Relaxed point defects in CaIn2O4 (Pnma)

Each is one defect in a periodic cell, named by the atoms that it adds and removes. Nearby atoms may have rearranged, and its site needn't be the most stable one. Unless it was free, the lattice is the bulk crystal's, which may come from another functional.

O in place of one In atom (Ca12In23O49, charge -4, atomic moments summing to 0.9 μB), loosely relaxed in r2SCAN:
84
Lattice="0 -9.6586 0 -9.6606 0 0 0 0 -11.3212" pbc="T T T"
O -3.589 -8.855 -10.967
O -3.558 -5.592 -10.991
O -3.557 -2.46 -10.992
O -0.842 -8.857 -10.462
O -0.859 -5.609 -10.354
O -0.859 -2.445 -10.355
In -5.648 -8.856 -10.071
In -5.608 -5.635 -10.075
In -5.608 -2.417 -10.075
In -9.011 -7.254 -10.021
In -8.984 -4.026 -9.978
In -9.011 -0.799 -10.02
Ca -2.513 -7.244 -9.517
Ca -2.484 -4.027 -9.547
Ca -2.512 -0.808 -9.517
O -7.707 -8.856 -9.354
O -7.656 -5.647 -9.256
O -7.656 -2.405 -9.256
O -4.796 -7.199 -8.952
O -4.794 -0.853 -8.954
O -5.072 -4.026 -8.822
O -0.222 -7.254 -8.058
O -0.223 -0.799 -8.057
O -0.194 -4.027 -8.042
O -2.84 -5.606 -7.661
O -2.84 -2.446 -7.663
O -2.841 -8.854 -7.561
O -5.968 -8.86 -7.359
Ca -7.479 -7.222 -7.308
Ca -7.335 -4.027 -7.331
Ca -7.482 -0.836 -7.31
In -4.315 -7.295 -6.864
In -4.163 -4.024 -6.887
In -4.316 -0.753 -6.865
In -0.831 -8.855 -6.779
In -0.878 -5.632 -6.803
In -0.879 -2.422 -6.803
O -5.76 -5.622 -6.536
O -5.761 -2.427 -6.536
O -8.453 -8.857 -5.881
O -8.523 -5.607 -5.928
O -8.523 -2.447 -5.928
O -5.132 -8.85 -5.46
O -1.206 -7.27 -5.323
O -1.254 -4.026 -5.338
O -1.205 -0.783 -5.323
O -3.783 -6.818 -4.871
O -3.785 -1.231 -4.874
O -4.024 -4.025 -4.77
In -8.938 -7.201 -4.382
In -5.475 -5.629 -4.354
In -8.837 -4.027 -4.398
In -5.476 -2.422 -4.355
In -8.937 -0.852 -4.381
Ca -2.91 -8.855 -4.194
Ca -2.304 -5.599 -3.841
Ca -2.306 -2.451 -3.842
O -7.012 -6.834 -3.632
O -6.833 -4.025 -3.615
O -7.01 -1.215 -3.63
Ca -6.255 -8.853 -3.52
O -9.616 -5.58 -3.189
O -9.614 -2.472 -3.189
O -9.158 -8.856 -3.135
O -4.363 -8.856 -2.444
O -4.611 -5.653 -2.366
O -4.605 -2.4 -2.369
O -1.96 -7.242 -1.923
O -2.033 -4.027 -1.905
O -1.96 -0.81 -1.923
Ca -7.181 -5.743 -1.635
Ca -7.184 -2.309 -1.636
In -0.533 -8.855 -1.328
In -0.717 -5.623 -1.187
In -4.06 -4.027 -1.15
In -0.718 -2.43 -1.188
In -3.988 -7.26 -1.122
In -3.989 -0.791 -1.122
O -8.886 -7.123 -0.778
O -8.841 -4.026 -0.781
O -8.886 -0.929 -0.778
O -5.985 -7.195 -0.19
O -6.067 -4.026 -0.222
O -5.985 -0.859 -0.192

Ca in place of one O atom (Ca13In24O47, charge +2), loosely relaxed in r2SCAN:
84
Lattice="0 -9.6586 0 -9.6606 0 0 0 0 -11.3212" pbc="T T T"
O -3.611 -5.673 -11.081
O -3.592 -2.487 -10.945
O -3.549 -8.884 -10.689
O -0.835 -2.37 -10.462
O -0.822 -8.829 -10.449
O -0.857 -5.599 -10.427
In -5.606 -5.646 -10.152
In -9.007 -7.211 -10.06
In -5.653 -2.459 -10.097
In -8.969 -0.778 -10.069
In -5.625 -8.84 -10.03
In -8.993 -3.998 -10.03
Ca -2.488 -7.211 -9.567
Ca -2.477 -4.034 -9.602
Ca -2.342 -0.803 -9.423
O -7.674 -8.835 -9.328
O -7.657 -5.61 -9.346
O -7.666 -2.402 -9.321
O -5.082 -0.877 -8.861
O -5.073 -7.196 -8.817
O -5.102 -4.072 -8.828
O -0.156 -7.209 -8.079
O -0.151 -3.999 -8.081
O -0.167 -0.782 -8.097
O -2.788 -2.472 -7.678
O -2.801 -8.884 -7.592
Ca -7.313 -7.165 -7.577
O -2.819 -5.682 -7.626
Ca -7.303 -0.876 -7.5
Ca -7.298 -4.039 -7.387
In -4.152 -0.887 -6.975
In -0.754 -8.818 -6.897
In -4.134 -7.315 -6.898
In -0.793 -5.584 -6.86
In -4.134 -4.09 -6.941
In -0.771 -2.402 -6.855
O -5.712 -8.942 -6.815
O -5.673 -2.498 -6.529
O -5.648 -5.768 -6.4
O -8.326 -8.738 -5.871
O -8.436 -5.617 -5.918
O -8.391 -2.369 -5.927
O -1.278 -7.188 -5.387
O -1.182 -3.984 -5.354
O -1.105 -0.75 -5.394
In -6.379 -8.523 -4.974
O -3.808 -1.065 -4.933
O -3.955 -4.109 -4.802
O -4.284 -7.698 -4.686
In -8.815 -3.98 -4.458
In -8.988 -7.101 -4.383
In -5.47 -2.552 -4.444
In -8.836 -0.803 -4.436
In -5.474 -5.671 -4.293
Ca -2.064 -8.81 -4.052
Ca -2.27 -2.451 -3.951
Ca -2.33 -5.576 -3.845
O -6.721 -0.616 -3.746
O -6.798 -4.014 -3.601
O -6.953 -7.146 -3.516
Ca -4.624 -0.048 -3.279
O -9.437 -8.819 -3.223
O -9.52 -5.51 -3.174
O -9.323 -2.375 -3.162
O -4.469 -5.637 -2.481
O -4.618 -2.211 -2.435
O -1.948 -7.205 -2.055
O -2.04 -0.75 -2.058
O -2.015 -3.94 -2.001
Ca -7.164 -2.376 -1.689
Ca -7.323 -8.758 -1.573
Ca -7.254 -5.576 -1.646
In -0.722 -8.807 -1.26
In -0.658 -2.374 -1.273
In -4.049 -7.377 -1.225
In -0.732 -5.579 -1.226
In -4.038 -3.998 -1.226
O -8.867 -7.186 -0.855
O -8.829 -0.753 -0.869
O -8.828 -3.982 -0.829
In -3.861 -0.777 -0.781
O -6.029 -3.995 -0.323
O -6.022 -0.765 -0.277
O -6.101 -7.236 -0.248

Ca in place of one O atom (Ca13In24O47, charge +4), loosely relaxed in r2SCAN:
84
Lattice="0 -9.6586 0 -9.6606 0 0 0 0 -11.3212" pbc="T T T"
O -3.552 -8.779 -11.133
O -3.592 -5.569 -10.989
O -3.576 -2.631 -10.846
O -0.842 -2.368 -10.468
O -0.874 -8.846 -10.436
O -0.855 -5.625 -10.439
In -5.621 -8.846 -10.147
In -9.034 -7.23 -10.059
In -5.625 -5.628 -10.118
In -8.995 -0.776 -10.072
In -8.96 -4.005 -10.033
In -5.633 -2.483 -10.031
Ca -2.494 -7.236 -9.54
Ca -2.376 -4.063 -9.522
O -7.643 -8.845 -9.404
O -7.651 -5.648 -9.376
O -7.642 -2.365 -9.348
Ca -2.332 -0.828 -9.345
O -4.828 -0.821 -9.038
O -4.943 -7.245 -8.949
O -5.197 -4.085 -8.748
O -0.121 -7.23 -8.063
O -0.162 -4.003 -8.098
O -0.16 -0.79 -8.082
O -2.8 -8.872 -7.594
Ca -7.347 -7.182 -7.556
O -2.811 -5.675 -7.617
O -2.797 -2.451 -7.617
Ca -7.384 -0.867 -7.468
Ca -7.28 -4.044 -7.357
In -4.174 -0.857 -6.96
O -5.716 -8.929 -6.878
In -0.755 -8.826 -6.879
In -4.145 -7.299 -6.928
In -0.777 -5.596 -6.85
In -4.132 -4.077 -6.926
In -0.765 -2.417 -6.825
O -5.676 -2.424 -6.548
O -5.643 -5.783 -6.431
O -8.427 -5.619 -5.9
O -8.397 -2.372 -5.895
O -8.29 -8.782 -5.839
O -1.256 -7.198 -5.392
O -1.147 -0.765 -5.387
O -1.196 -3.993 -5.342
In -6.286 -8.614 -4.971
O -4.003 -4.074 -4.793
O -3.958 -0.91 -4.829
O -4.29 -7.658 -4.655
In -8.96 -7.135 -4.393
In -8.836 -3.991 -4.437
In -5.514 -2.502 -4.444
In -8.868 -0.801 -4.413
In -5.503 -5.677 -4.315
Ca -2.15 -8.806 -4.119
Ca -2.347 -2.424 -3.965
Ca -2.334 -5.565 -3.891
O -6.719 -0.629 -3.675
O -6.797 -4.007 -3.596
O -6.923 -7.202 -3.531
O -9.488 -8.823 -3.2
O -9.513 -5.553 -3.163
O -9.346 -2.378 -3.147
Ca -4.657 -0.034 -2.997
O -4.474 -5.643 -2.485
O -4.546 -2.24 -2.412
O -2.073 -7.251 -2.068
O -2.162 -0.693 -2.06
O -2.017 -3.949 -1.996
Ca -7.254 -5.579 -1.673
Ca -7.166 -2.379 -1.68
Ca -7.433 -8.76 -1.647
In -0.785 -8.818 -1.25
In -0.639 -2.405 -1.272
In -0.717 -5.577 -1.235
In -4.042 -3.997 -1.223
In -3.945 -7.087 -1.068
O -8.902 -7.201 -0.857
O -8.854 -0.76 -0.869
O -8.814 -3.993 -0.824
In -3.749 -1.012 -0.68
O -5.876 -0.669 -0.492
O -5.988 -7.261 -0.415
O -6.023 -3.988 -0.298

Ca in place of one O atom (Ca13In24O47, charge +3, atomic moments summing to 0.6 μB), loosely relaxed in r2SCAN:
84
Lattice="0 -9.6586 0 -9.6606 0 0 0 0 -11.3212" pbc="T T T"
O -3.602 -5.644 -11.054
O -3.532 -8.837 -10.923
O -3.578 -2.598 -10.88
O -0.839 -2.364 -10.464
O -0.843 -8.835 -10.436
O -0.849 -5.611 -10.431
In -5.62 -8.844 -10.097
In -9.02 -7.219 -10.057
In -5.613 -5.643 -10.14
In -5.639 -2.478 -10.059
In -8.991 -0.773 -10.069
In -8.966 -4 -10.031
Ca -2.503 -7.222 -9.566
Ca -2.401 -4.058 -9.557
O -7.651 -8.847 -9.369
O -7.653 -5.629 -9.356
Ca -2.35 -0.805 -9.371
O -7.649 -2.372 -9.337
O -4.884 -0.848 -8.987
O -4.984 -7.227 -8.893
O -5.176 -4.086 -8.777
O -0.122 -7.222 -8.06
O -0.173 -3.997 -8.099
O -0.16 -0.784 -8.08
O -2.799 -8.873 -7.598
Ca -7.335 -7.177 -7.563
O -2.811 -5.674 -7.628
O -2.795 -2.458 -7.638
Ca -7.373 -0.868 -7.472
Ca -7.279 -4.045 -7.372
In -4.173 -0.865 -6.966
O -5.723 -8.939 -6.864
In -0.76 -8.819 -6.88
In -4.141 -7.301 -6.92
In -0.783 -5.589 -6.855
In -4.132 -4.08 -6.939
In -0.773 -2.41 -6.834
O -5.68 -2.447 -6.548
O -5.649 -5.765 -6.428
O -8.433 -5.614 -5.909
O -8.402 -2.369 -5.908
O -8.306 -8.767 -5.849
O -1.267 -7.192 -5.387
O -1.142 -0.755 -5.383
O -1.193 -3.988 -5.344
In -6.315 -8.585 -4.975
O -3.911 -0.959 -4.874
O -3.982 -4.078 -4.806
O -4.288 -7.659 -4.698
In -5.5 -2.522 -4.451
In -8.971 -7.121 -4.388
In -8.829 -3.984 -4.446
In -8.866 -0.797 -4.418
In -5.49 -5.675 -4.315
Ca -2.144 -8.796 -4.087
Ca -2.327 -2.43 -3.957
Ca -2.33 -5.562 -3.866
O -6.734 -0.635 -3.71
O -6.798 -4.004 -3.603
O -6.935 -7.183 -3.533
O -9.468 -8.818 -3.206
O -9.505 -5.532 -3.166
O -9.338 -2.375 -3.151
Ca -4.671 -0.077 -3.087
O -4.482 -5.63 -2.495
O -4.56 -2.244 -2.417
O -1.994 -7.212 -2.054
O -2.009 -3.94 -1.999
O -2.112 -0.717 -2.045
Ca -7.246 -5.575 -1.662
Ca -7.166 -2.378 -1.684
Ca -7.386 -8.748 -1.613
In -0.755 -8.803 -1.252
In -0.645 -2.389 -1.272
In -4.008 -7.251 -1.169
In -0.722 -5.577 -1.231
In -4.033 -4.02 -1.219
O -8.88 -7.188 -0.852
O -8.837 -0.755 -0.867
O -8.817 -3.985 -0.824
In -3.774 -0.945 -0.705
O -5.916 -0.707 -0.421
O -6.058 -7.241 -0.314
O -6.026 -3.987 -0.306

Ca in place of one In atom (Ca13In23O48, charge -1), relaxed in r2SCAN:
84
Lattice="0 -9.6586 0 -9.6606 0 0 0 0 -11.3212" pbc="T T T"
O -3.597 -8.855 -10.993
O -3.603 -5.631 -11.02
O -3.603 -2.421 -11.02
O -0.839 -8.856 -10.475
O -0.844 -5.636 -10.467
O -0.844 -2.418 -10.468
In -5.623 -8.855 -10.116
In -5.633 -5.631 -10.134
In -5.633 -2.421 -10.134
In -8.985 -7.246 -10.041
In -8.989 -4.026 -10.037
In -8.985 -0.806 -10.04
Ca -2.467 -7.245 -9.588
Ca -2.468 -4.026 -9.588
Ca -2.467 -0.806 -9.59
O -7.657 -8.855 -9.318
O -7.66 -5.634 -9.314
O -7.66 -2.418 -9.314
O -5.041 -7.224 -8.89
O -5.074 -4.026 -8.862
O -5.041 -0.827 -8.891
O -0.241 -7.249 -8.123
O -0.25 -4.027 -8.124
O -0.243 -0.804 -8.123
O -2.806 -8.856 -7.682
O -2.827 -5.629 -7.68
O -2.827 -2.423 -7.681
Ca -7.273 -7.251 -7.393
Ca -7.293 -4.026 -7.379
Ca -7.273 -0.799 -7.393
In -4.157 -7.255 -6.944
In -0.806 -5.64 -6.857
In -4.16 -4.025 -6.933
In -0.807 -2.413 -6.857
In -4.158 -0.799 -6.945
In -0.788 -8.855 -6.844
O -5.664 -8.856 -6.685
O -5.685 -5.63 -6.515
O -5.687 -2.421 -6.516
O -8.446 -5.631 -5.968
O -8.446 -2.42 -5.968
O -8.409 -8.855 -5.945
O -1.2 -7.251 -5.361
O -1.225 -4.026 -5.374
O -1.2 -0.8 -5.361
O -3.946 -7.178 -4.839
O -3.995 -4.027 -4.808
O -3.945 -0.876 -4.841
In -8.856 -4.026 -4.466
Ca -5.588 -8.857 -4.418
In -8.854 -7.233 -4.445
In -5.505 -5.653 -4.369
In -5.505 -2.397 -4.371
In -8.855 -0.817 -4.445
Ca -2.444 -8.854 -3.941
Ca -2.369 -5.635 -3.944
Ca -2.369 -2.414 -3.943
O -6.897 -7.141 -3.562
O -6.833 -4.025 -3.65
O -6.899 -0.911 -3.562
O -9.415 -8.855 -3.196
O -9.467 -5.616 -3.207
O -9.466 -2.434 -3.207
O -4.538 -8.856 -2.433
O -4.573 -5.633 -2.45
O -4.575 -2.42 -2.449
O -1.993 -7.245 -2.003
O -2.004 -4.026 -1.995
O -1.993 -0.809 -2.002
Ca -7.172 -8.857 -1.749
Ca -7.205 -5.633 -1.73
Ca -7.203 -2.42 -1.73
In -0.672 -8.855 -1.288
In -0.685 -5.636 -1.278
In -0.684 -2.417 -1.278
In -4.022 -7.253 -1.194
In -4.023 -4.026 -1.195
In -4.022 -0.8 -1.193
O -8.82 -7.241 -0.845
O -8.826 -4.026 -0.842
O -8.819 -0.81 -0.845
O -6.051 -7.247 -0.294
O -6.049 -4.027 -0.296
O -6.051 -0.806 -0.294

In in place of one O atom (Ca12In25O47, charge +1), loosely relaxed in r2SCAN:
84
Lattice="0 -9.6586 0 -9.6606 0 0 0 0 -11.3212" pbc="T T T"
O -3.562 -8.852 -10.956
O -3.58 -5.621 -10.978
O -3.578 -2.431 -10.977
O -0.829 -5.64 -10.454
O -0.825 -2.409 -10.453
O -0.832 -8.854 -10.439
In -5.606 -8.854 -10.071
In -8.987 -7.242 -10.067
In -5.599 -5.626 -10.089
In -5.599 -2.425 -10.087
In -8.982 -0.806 -10.065
In -8.952 -4.024 -10.041
Ca -2.415 -4.025 -9.572
Ca -2.47 -7.235 -9.528
Ca -2.464 -0.813 -9.525
O -7.649 -8.853 -9.348
O -7.637 -5.639 -9.336
O -7.635 -2.41 -9.331
O -4.988 -7.218 -8.869
O -4.98 -0.831 -8.873
O -5.111 -4.026 -8.78
O -0.229 -4.024 -8.153
O -0.143 -7.233 -8.108
O -0.143 -0.813 -8.108
O -2.797 -8.856 -7.634
O -2.815 -5.645 -7.646
O -2.814 -2.407 -7.645
Ca -7.299 -7.175 -7.517
Ca -7.303 -0.872 -7.51
Ca -7.241 -4.024 -7.355
In -0.753 -8.852 -6.933
In -4.138 -7.261 -6.878
In -0.784 -5.61 -6.88
In -4.117 -4.026 -6.895
In -0.783 -2.435 -6.879
In -4.141 -0.795 -6.882
O -5.702 -8.858 -6.801
O -5.64 -5.681 -6.453
O -5.643 -2.376 -6.456
O -8.429 -5.612 -5.969
O -8.427 -2.431 -5.97
O -8.357 -8.848 -5.916
O -1.158 -7.248 -5.443
O -1.229 -4.021 -5.413
O -1.154 -0.793 -5.44
In -6.559 -8.839 -4.877
O -4.005 -4.028 -4.76
O -3.841 -7.253 -4.728
O -3.847 -0.816 -4.729
In -8.84 -4.023 -4.461
In -8.953 -7.111 -4.412
In -8.944 -0.931 -4.412
In -5.509 -5.649 -4.324
In -5.512 -2.408 -4.327
Ca -1.958 -8.849 -4.061
Ca -2.353 -5.601 -3.911
Ca -2.344 -2.45 -3.911
O -6.841 -4.026 -3.599
O -7.041 -6.986 -3.544
O -7.031 -1.053 -3.545
In -4.61 -8.883 -3.352
O -9.422 -8.851 -3.225
O -9.654 -5.554 -3.239
O -9.64 -2.49 -3.237
O -4.581 -5.674 -2.405
O -4.603 -2.38 -2.397
O -1.976 -7.251 -1.986
O -1.97 -0.804 -1.981
O -2.04 -4.021 -1.944
Ca -7.304 -8.85 -1.68
Ca -7.161 -5.613 -1.652
Ca -7.155 -2.428 -1.654
In -0.69 -5.614 -1.254
In -0.683 -2.434 -1.254
In -0.704 -8.854 -1.244
In -4.026 -4.026 -1.175
In -3.949 -7.225 -1.08
In -3.945 -0.832 -1.072
O -8.828 -7.238 -0.866
O -8.825 -0.805 -0.865
O -8.805 -4.024 -0.846
O -6.005 -7.275 -0.297
O -6.007 -0.777 -0.289
O -6.017 -4.027 -0.248

In in place of one O atom (Ca12In25O47, charge +3), loosely relaxed in r2SCAN:
84
Lattice="0 -9.6586 0 -9.6606 0 0 0 0 -11.3212" pbc="T T T"
O -3.601 -5.657 -11.066
O -3.554 -8.823 -11.008
O -3.572 -2.602 -10.898
O -0.848 -8.848 -10.431
O -0.855 -5.628 -10.436
O -0.829 -2.379 -10.448
In -5.613 -5.64 -10.153
In -5.619 -8.864 -10.098
In -9.02 -7.232 -10.052
In -5.643 -2.464 -10.063
In -8.98 -0.789 -10.056
In -8.97 -4.012 -10.027
Ca -2.504 -7.234 -9.598
Ca -2.408 -4.061 -9.558
O -7.648 -8.848 -9.363
O -7.647 -5.638 -9.371
Ca -2.356 -0.81 -9.38
O -7.65 -2.389 -9.313
O -4.864 -0.839 -8.969
O -4.982 -7.229 -8.922
O -5.143 -4.072 -8.807
O -0.108 -7.226 -8.053
O -0.177 -4 -8.093
O -0.159 -0.782 -8.069
O -2.803 -5.64 -7.655
O -2.797 -8.857 -7.61
O -2.798 -2.422 -7.608
Ca -7.34 -7.168 -7.548
Ca -7.367 -0.853 -7.46
Ca -7.282 -4.033 -7.381
In -4.137 -7.243 -6.967
O -5.713 -8.907 -6.85
In -0.765 -8.818 -6.874
In -0.785 -5.594 -6.855
In -4.137 -4.047 -6.948
In -4.165 -0.821 -6.95
In -0.771 -2.409 -6.827
O -5.674 -5.687 -6.479
O -5.667 -2.405 -6.548
O -8.44 -5.608 -5.909
O -8.403 -2.365 -5.901
O -8.28 -8.781 -5.827
O -1.255 -7.201 -5.39
O -1.174 -0.753 -5.368
O -1.205 -3.982 -5.339
In -6.246 -8.561 -4.945
O -4.236 -7.476 -4.819
O -3.991 -4.037 -4.808
O -3.986 -0.862 -4.782
In -5.538 -2.519 -4.457
In -8.966 -7.134 -4.398
In -5.5 -5.641 -4.353
In -8.844 -3.993 -4.441
In -8.88 -0.796 -4.42
Ca -2.19 -8.777 -4.068
Ca -2.354 -5.571 -3.896
Ca -2.343 -2.415 -3.937
O -6.716 -0.669 -3.701
O -6.94 -7.157 -3.56
O -6.811 -4.015 -3.605
O -9.466 -8.825 -3.199
O -9.533 -5.554 -3.172
O -9.311 -2.381 -3.144
In -4.722 -0.034 -2.98
O -4.493 -5.663 -2.508
O -4.594 -2.253 -2.445
O -2.035 -7.262 -2.044
O -2.021 -3.97 -2.009
O -2.019 -0.813 -1.973
Ca -7.253 -5.593 -1.676
Ca -7.176 -2.401 -1.67
Ca -7.368 -8.771 -1.62
In -0.633 -2.419 -1.26
In -0.741 -8.838 -1.247
In -4.022 -7.263 -1.196
In -0.735 -5.607 -1.237
In -4.032 -4.048 -1.219
O -8.881 -7.211 -0.853
O -8.815 -0.767 -0.851
O -8.822 -4.013 -0.823
In -3.777 -0.961 -0.739
O -6.027 -7.276 -0.352
O -6.022 -4.016 -0.322
O -5.943 -0.806 -0.311

In in place of one O atom (Ca12In25O47, charge +5), loosely relaxed in r2SCAN:
84
Lattice="0 -9.6586 0 -9.6606 0 0 0 0 -11.3212" pbc="T T T"
O -3.556 -8.722 -11.139
O -3.616 -5.63 -11.077
O -3.594 -2.63 -10.808
O -0.829 -2.342 -10.479
O -0.851 -8.837 -10.439
O -0.836 -5.61 -10.437
In -5.631 -8.841 -10.27
In -5.63 -5.66 -10.2
In -8.948 -3.992 -10.063
In -8.968 -0.767 -10.083
In -9.009 -7.219 -10.049
In -5.586 -2.569 -9.898
Ca -2.482 -7.207 -9.739
Ca -2.326 -4.064 -9.551
O -7.611 -8.854 -9.43
O -7.651 -5.628 -9.395
O -7.623 -2.359 -9.348
Ca -2.259 -0.806 -9.31
O -4.864 -0.792 -9.088
O -5.059 -7.269 -8.992
O -5.244 -4.221 -8.672
O -0.16 -3.977 -8.118
O -0.134 -0.764 -8.082
O -0.049 -7.227 -8.031
O -2.795 -5.668 -7.72
O -2.782 -8.891 -7.626
O -2.797 -2.441 -7.649
Ca -7.301 -7.186 -7.546
Ca -7.356 -0.804 -7.456
Ca -7.375 -3.994 -7.412
In -4.091 -7.315 -7.17
In -4.072 -4.084 -6.951
In -4.153 -0.866 -6.967
In -0.749 -8.801 -6.862
In -0.779 -5.592 -6.883
In -0.757 -2.39 -6.836
O -5.581 -8.919 -6.721
O -5.68 -2.427 -6.666
O -5.517 -6.147 -6.19
O -8.417 -5.573 -5.919
O -8.384 -2.348 -5.904
O -8.248 -8.743 -5.818
O -1.369 -7.19 -5.395
O -1.239 -3.988 -5.401
O -1.173 -0.734 -5.41
O -4.059 -4.068 -4.869
In -6.211 -8.488 -4.849
O -3.99 -0.981 -4.809
In -5.602 -2.522 -4.586
In -8.89 -3.964 -4.452
In -9.012 -7.104 -4.425
In -8.884 -0.766 -4.439
In -5.605 -5.531 -4.22
Ca -2.185 -8.838 -3.997
Ca -2.334 -2.43 -3.958
Ca -2.309 -5.512 -3.868
O -6.749 -0.674 -3.728
O -6.873 -3.922 -3.588
O -4.428 -8.151 -3.452
O -7.012 -7.064 -3.545
O -9.484 -8.798 -3.21
O -9.577 -5.52 -3.194
O -9.485 -2.345 -3.226
In -4.802 -0.394 -2.891
O -4.414 -5.542 -2.559
O -4.555 -2.382 -2.476
O -2.015 -7.208 -2.033
O -2.01 -3.921 -1.967
O -2.106 -0.725 -2.018
Ca -7.426 -8.691 -1.73
Ca -7.145 -2.378 -1.66
Ca -7.327 -5.556 -1.64
In -4.036 -7.189 -1.323
In -0.613 -2.38 -1.287
In -0.745 -8.786 -1.247
In -0.749 -5.569 -1.234
In -4.013 -4.021 -1.172
O -8.896 -7.172 -0.853
O -8.815 -3.966 -0.851
O -8.795 -0.744 -0.883
O -5.747 -0.512 -0.821
In -3.623 -0.968 -0.592
O -6.024 -7.214 -0.459
O -6.017 -3.941 -0.261

In in place of one O atom (Ca12In25O47, charge -1), loosely relaxed in r2SCAN:
84
Lattice="0 -9.6586 0 -9.6606 0 0 0 0 -11.3212" pbc="T T T"
O -3.621 -5.617 -11.096
O -3.632 -2.422 -11.086
O -3.598 -8.851 -11.002
O -0.983 -8.852 -10.486
O -0.859 -5.587 -10.458
O -0.871 -2.473 -10.459
In -7.145 -8.898 -10.263
In -5.67 -5.647 -10.157
In -9.045 -7.151 -10.073
In -5.673 -2.411 -10.143
In -8.942 -4.029 -10.013
In -9.071 -0.915 -10.046
Ca -2.373 -7.168 -9.628
Ca -2.561 -4.029 -9.597
Ca -2.387 -0.885 -9.618
In -4.895 -8.839 -9.285
O -7.58 -5.528 -9.178
O -7.574 -2.558 -9.159
O -4.959 -4.031 -8.923
O -4.579 -6.88 -8.815
O -4.611 -1.15 -8.805
O -0.288 -7.239 -8.097
O -0.128 -4.031 -8.063
O -0.348 -0.831 -8.095
O -2.898 -8.851 -7.713
O -2.743 -5.541 -7.551
O -2.755 -2.513 -7.562
Ca -7.304 -4.039 -7.366
Ca -7.314 -7.178 -7.321
Ca -7.301 -0.898 -7.32
In -0.842 -8.858 -6.867
In -4.183 -4.026 -6.946
In -4.01 -7.142 -6.82
In -0.773 -5.614 -6.825
In -0.786 -2.453 -6.82
In -4.011 -0.907 -6.819
O -5.602 -8.854 -6.609
O -5.675 -5.647 -6.471
O -5.675 -2.411 -6.468
O -8.449 -8.862 -6.008
O -8.434 -5.654 -5.923
O -8.439 -2.407 -5.925
O -1.277 -7.266 -5.37
O -1.281 -0.789 -5.366
O -1.22 -4.031 -5.318
O -4.011 -4.023 -4.803
O -3.999 -7.258 -4.748
O -4.001 -0.796 -4.747
In -8.916 -7.247 -4.463
In -8.916 -0.805 -4.465
In -5.521 -8.855 -4.436
In -5.544 -5.621 -4.354
In -8.883 -4.026 -4.444
In -5.543 -2.431 -4.351
Ca -2.383 -8.856 -3.868
Ca -2.404 -5.626 -3.916
Ca -2.395 -2.421 -3.915
O -6.869 -7.26 -3.718
O -6.871 -0.791 -3.713
O -6.875 -4.024 -3.628
O -9.487 -8.853 -3.242
O -9.488 -5.626 -3.233
O -9.503 -2.424 -3.241
O -4.666 -8.855 -2.477
O -4.603 -5.632 -2.486
O -4.628 -2.405 -2.468
O -2.087 -7.249 -2.024
O -2.042 -4.021 -2.039
O -2.088 -0.8 -2.021
Ca -7.252 -8.843 -1.908
Ca -7.287 -5.621 -1.731
Ca -7.282 -2.409 -1.726
In -0.727 -8.855 -1.264
In -0.753 -5.628 -1.301
In -0.746 -2.419 -1.301
In -4.118 -7.26 -1.184
In -4.081 -4.02 -1.222
In -4.117 -0.78 -1.174
O -8.953 -7.196 -1.018
O -8.949 -0.849 -1.024
O -8.871 -4.022 -0.844
O -6.146 -7.182 -0.424
O -6.153 -0.838 -0.396
O -6.102 -4.019 -0.316

In in place of one O atom (Ca12In25O47, charge -3), loosely relaxed in r2SCAN:
84
Lattice="0 -9.6586 0 -9.6606 0 0 0 0 -11.3212" pbc="T T T"
O -3.607 -8.869 -11.15
O -3.606 -5.644 -11.072
O -3.579 -2.475 -11.114
O -0.835 -8.871 -10.519
O -0.841 -5.612 -10.455
O -0.831 -2.428 -10.479
In -5.632 -8.903 -10.179
In -5.614 -2.462 -10.165
In -9.008 -7.26 -10.113
In -5.628 -5.681 -10.144
In -8.95 -4.012 -10.082
In -8.96 -0.807 -10.112
Ca -2.502 -0.822 -9.747
Ca -2.57 -7.292 -9.6
Ca -2.508 -4.044 -9.644
O -7.683 -8.852 -9.41
O -7.666 -5.632 -9.369
O -7.617 -2.417 -9.357
O -4.846 -0.894 -9.092
O -4.957 -7.282 -9.013
O -5.027 -4.07 -8.896
O -2.452 -9.016 -8.067
O -0.145 -7.179 -8.137
O -0.011 -3.977 -8.099
O -9.631 -0.891 -8.109
O -2.694 -5.524 -7.763
O -2.743 -2.561 -7.735
Ca -7.604 -6.999 -7.433
Ca -7.284 -3.966 -7.374
Ca -7.369 -0.914 -7.433
In -5.38 -8.5 -7.063
In -0.707 -8.91 -6.992
In -0.743 -5.535 -6.918
In -4.212 -4.135 -6.927
In -0.774 -2.414 -6.884
In -3.91 -0.972 -6.937
O -5.676 -2.48 -6.534
In -3.313 -7.188 -6.441
O -5.847 -5.479 -6.439
O -8.495 -8.799 -5.959
O -8.51 -5.599 -5.892
O -8.426 -2.407 -5.913
O -1.301 -7.21 -5.495
O -1.209 -3.997 -5.401
O -1.223 -0.803 -5.44
O -3.972 -4.047 -4.779
O -3.913 -0.956 -4.655
In -8.885 -0.793 -4.455
In -5.621 -8.839 -4.381
In -8.882 -7.227 -4.426
In -5.523 -5.681 -4.356
In -8.86 -4 -4.424
In -5.529 -2.395 -4.397
O -3.812 -7.051 -4.312
Ca -2.352 -2.431 -3.964
Ca -2.426 -8.895 -3.906
Ca -2.278 -5.534 -3.861
O -6.883 -4.005 -3.619
O -6.97 -0.894 -3.514
O -7 -7.132 -3.446
O -9.634 -8.839 -3.287
O -9.606 -5.615 -3.246
O -9.595 -2.407 -3.25
O -4.762 -8.886 -2.426
O -4.731 -2.46 -2.416
O -4.857 -5.589 -2.327
O -2.036 -7.229 -1.966
O -2.045 -4.026 -2.009
O -2.056 -0.813 -2.027
Ca -7.199 -8.854 -1.725
Ca -7.197 -5.625 -1.695
Ca -7.192 -2.427 -1.733
In -0.73 -8.853 -1.303
In -4.089 -7.246 -1.277
In -0.717 -5.634 -1.255
In -0.726 -2.417 -1.291
In -4.09 -0.833 -1.254
In -4.069 -4.04 -1.204
O -8.868 -7.237 -0.907
O -8.855 -4.019 -0.895
O -8.864 -0.813 -0.92
O -6.107 -7.274 -0.318
O -6.111 -4.033 -0.253
O -6.113 -0.834 -0.335
